Relaxed crystal structures

LiFeI4 (P-42c), relaxed in r2SCAN+U:
{"group": "P-42c", "cell": {"a": 6.478, "c": 11.688}, "sites": [["Li", "2e", 0, 0, 0], ["Fe", "2b", 0.5, 0, 0.25], ["I", "8n", 0.2385, 0.2748, 0.6261]]}

FeNbI6 (P-1), relaxed in r2SCAN+U:
{"group": "P-1", "cell": {"a": 7.062, "b": 7.111, "c": 7.593, "alpha": 62.35, "beta": 63.01, "gamma": 60.46}, "sites": [["Fe", "1a", 0, 0, 0], ["Nb", "1h", 0.5, 0.5, 0.5], ["I", "2i", 0.0949, 0.4134, 0.7475], ["I", "2i", 0.2528, 0.9086, 0.2488], ["I", "2i", 0.4155, 0.7417, 0.7473]]}

Rb2FeI4 (P-1), relaxed in r2SCAN+U:
{"group": "P-1", "cell": {"a": 7.915, "b": 8.336, "c": 10.252, "alpha": 89.2, "beta": 70.75, "gamma": 88.86}, "sites": [["Rb", "2i", 0.208, 0.225, 0.4536], ["Rb", "2i", 0.2713, 0.2689, 0.9268], ["Fe", "2i", 0.2161, 0.7488, 0.7041], ["I", "2i", 0.0029, 0.5014, 0.2496], ["I", "2i", 0.0069, 0.9989, 0.2195], ["I", "2i", 0.387, 0.7675, 0.4328], ["I", "2i", 0.4148, 0.7275, 0.8682]]}
